Relaxed surfaces of La2HfO5 (Cmc21)

Miller indices refer to the conventional cell with roughly a = 4.1 Å, b = 18.7 Å, c = 5.9 Å. A slab's termination, or an adsorbate's site, needn't be the most stable one. Unless it was free, the lattice is the bulk crystal's, which may come from another functional.

A (021) slab (6 Hf, 12 La and 30 O atoms), relaxed in r2SCAN with the first 22 atoms held:
48
Lattice="4.1288 0 0 -2.0644 11.0057 0 0 0 31.3214" pbc="T T F"
O 2.064 10.898 12.075
O 2.064 1.966 12.164
O 2.064 5.541 12.84
La 0 6.642 12.853
O 2.064 8.283 12.876
La 0 10.302 13.462
O 0 2.191 14.149
La 2.064 3.7 14.173
O 0 8.332 14.595
O 0 5.238 14.935
O 2.064 10.366 15.177
La 2.064 7.893 15.604
Hf 0 1.223 16.003
O 2.064 1.422 16.077
Hf 0 5.229 16.971
O 0 3.141 17.095
O 0 7.241 17.111
O 2.064 5.215 17.184
O 0 0.526 17.896
O 2.064 8.79 17.86
La 0 9.89 17.873
La 2.064 2.545 18.482
O 2.064 1.772 7.743
La 0 2.773 7.788
O 0 4.547 8.997
O 2.064 10.025 9.256
La 2.064 0.17 9.518
O 0 1.772 9.907
La 2.064 4.742 10.417
O 2.064 6.938 10.434
Hf 2.064 8.833 10.935
O 0 9.186 11.145
Hf 0 1.981 11.915
O 0 4.015 11.87
O 0 5.4 19.228
La 2.064 6.989 19.199
O 2.064 0.58 19.663
O 0 8.381 19.912
O 0 2.583 20.294
La 0 0.289 20.744
Hf 0 4.409 20.974
O 2.064 4.92 21.057
O 2.064 8.004 21.756
Hf 0 8.555 21.923
O 0 10.457 22.125
O 0 4.741 22.928
La 2.064 6.07 23.296
O 0 7.353 23.537

A (010) slab (4 Hf, 8 La and 20 O atoms), relaxed in r2SCAN:
32
Lattice="4.1288 0 0 0 5.9793 0 0 0 33.317" pbc="T T F"
O 0 0.513 8.046
O 2.064 4.287 8.703
Hf 0 4.707 8.927
La 2.064 1.659 8.977
O 0 2.775 9.896
O 0 5.531 10.631
O 2.064 1.167 11.21
La 2.064 4.735 11.896
La 0 1.762 12.168
O 0 4.072 12.8
O 2.064 2.564 13.593
O 2.064 5.658 14.146
La 0 4.206 15.059
Hf 2.064 1.406 15.226
O 0 1.572 15.41
O 2.064 3.352 16.258
O 2.064 0.362 17.059
O 0 4.561 17.907
Hf 2.064 4.396 18.091
La 0 1.216 18.258
O 2.064 2.669 19.17
O 2.064 5.554 19.724
O 0 1.082 20.517
La 0 4.752 21.149
La 2.064 1.745 21.421
O 2.064 4.157 22.107
O 0 2.541 22.686
O 0 5.765 23.421
La 2.064 4.649 24.34
Hf 0 1.717 24.39
O 2.064 1.298 24.614
O 0 3.503 25.271

A (001) slab (8 Hf, 16 La and 40 O atoms), relaxed in r2SCAN with the first 24 atoms held:
64
Lattice="8.2575 0 0 -2.0644 9.2398 0 0 0 27.5986" pbc="T T F"
O 2.064 3.925 12.205
O 6.193 3.925 12.205
La 2.064 1.655 12.324
La 6.193 1.655 12.324
Hf 2.064 7.821 12.515
Hf 6.193 7.821 12.515
O 0 7.948 12.685
O 4.129 7.948 12.685
La 0 4.842 12.814
La 4.129 4.842 12.814
O 2.064 6.208 13.725
O 6.193 6.208 13.725
O 0 2.533 13.799
O 4.129 2.533 13.799
O 2.064 8.838 14.474
O 6.193 8.838 14.474
O 0 5.315 15.195
O 4.129 5.315 15.195
La 0 7.585 15.314
La 4.129 7.585 15.314
Hf 0 1.419 15.504
Hf 4.129 1.419 15.504
O 2.064 1.291 15.675
O 6.193 1.291 15.675
O 0.748 2.71 8.254
O 2.063 8.737 8.654
O 6.171 8.739 8.766
O 4.241 5.547 8.863
O -0.152 5.525 9.064
La 4.166 7.627 9.396
La -0.062 7.708 9.401
Hf 0.071 1.426 9.515
La 1.849 4.296 9.527
Hf 4.137 1.193 9.687
O 6.184 1.47 9.748
La 6.141 4.416 9.681
O 2.096 0.993 10.032
O 3.976 3.13 10.197
O 0.058 3.042 10.825
O 2.037 6.755 10.837
O 6.121 6.649 10.876
O -0.062 0.435 11.624
O 4.227 0.491 11.566
La 2.086 4.429 15.83
La 6.176 4.514 15.885
O 2.12 6.697 16.667
O 6.163 6.858 16.711
O 4.156 3.05 16.767
O -0.008 2.806 16.898
O 4.045 0.475 17.529
O 4.135 8.163 18.141
O 0.013 7.708 18.219
La 2.186 1.809 18.313
La 6.073 1.767 18.282
O 1.974 4.102 18.32
O 6.312 4.108 18.346
Hf 2.136 7.782 18.262
Hf 6.148 7.876 18.457
O 0.092 0.64 18.714
La 0.012 5.374 19.057
La 4.149 4.73 19.185
O 4.164 2.568 19.62
O 2.087 6.446 19.706
O 6.191 6.461 19.784

A (011) slab (8 Hf, 16 La and 40 O atoms), relaxed in r2SCAN with the first 28 atoms held:
64
Lattice="4.1288 0 0 0 19.4229 0 0 0 26.5902" pbc="T T F"
La 2.064 14.858 10.961
La 2.064 4.724 11.098
O 2.064 7.224 11.325
O 0 19.171 11.31
O 0 16.438 11.408
La 0 11.675 11.476
Hf 0 1.797 11.73
O 2.064 1.729 11.932
O 0 3.705 12.386
La 2.064 18.237 12.496
Hf 2.064 8.809 12.604
O 2.064 12.964 12.61
O 0 8.982 12.727
O 2.064 16.04 13.081
O 2.064 5.007 13.509
La 0 6.067 13.806
O 0 1.432 13.908
La 0 15.355 13.943
O 2.064 10.38 14.155
O 0 17.856 14.169
La 2.064 2.884 14.321
O 2.064 7.646 14.253
Hf 2.064 12.429 14.575
O 0 12.36 14.776
O 2.064 14.337 15.23
La 0 9.446 15.34
Hf 0 0.018 15.448
O 0 4.173 15.454
O 2.064 2.744 7.696
O 2.064 12.45 7.885
La 0 3.911 8.047
La 0 13.522 8.04
O 2.064 5.785 8.39
O 2.064 8.768 8.391
O 0 19.089 8.409
O 0 15.695 8.613
La 2.064 0.817 8.915
Hf 2.064 10.577 8.92
O 0 10.982 9.099
La 0 7.237 9.156
Hf 0 17.467 9.635
O 0 2.296 9.75
O 2.064 17.634 9.932
O 0 5.227 10.065
O 0 13.59 10.365
O 2.064 10.469 10.938
O 2.064 0.542 15.626
O 0 7.289 15.929
O 0 15.824 16.476
O 2.064 11.861 16.661
La 2.064 6.588 17.125
O 2.064 4.017 17.237
O 2.064 9.117 17.176
La 0 13.705 17.247
O 0 18.735 17.226
Hf 0 3.883 17.433
La 2.064 16.66 17.488
O 0 2.033 18.2
O 0 5.729 18.18
Hf 2.064 10.736 18.171
O 2.064 14.414 18.191
La 2.064 0.643 18.342
O 0 10.966 18.558
O 2.064 18.136 19.129
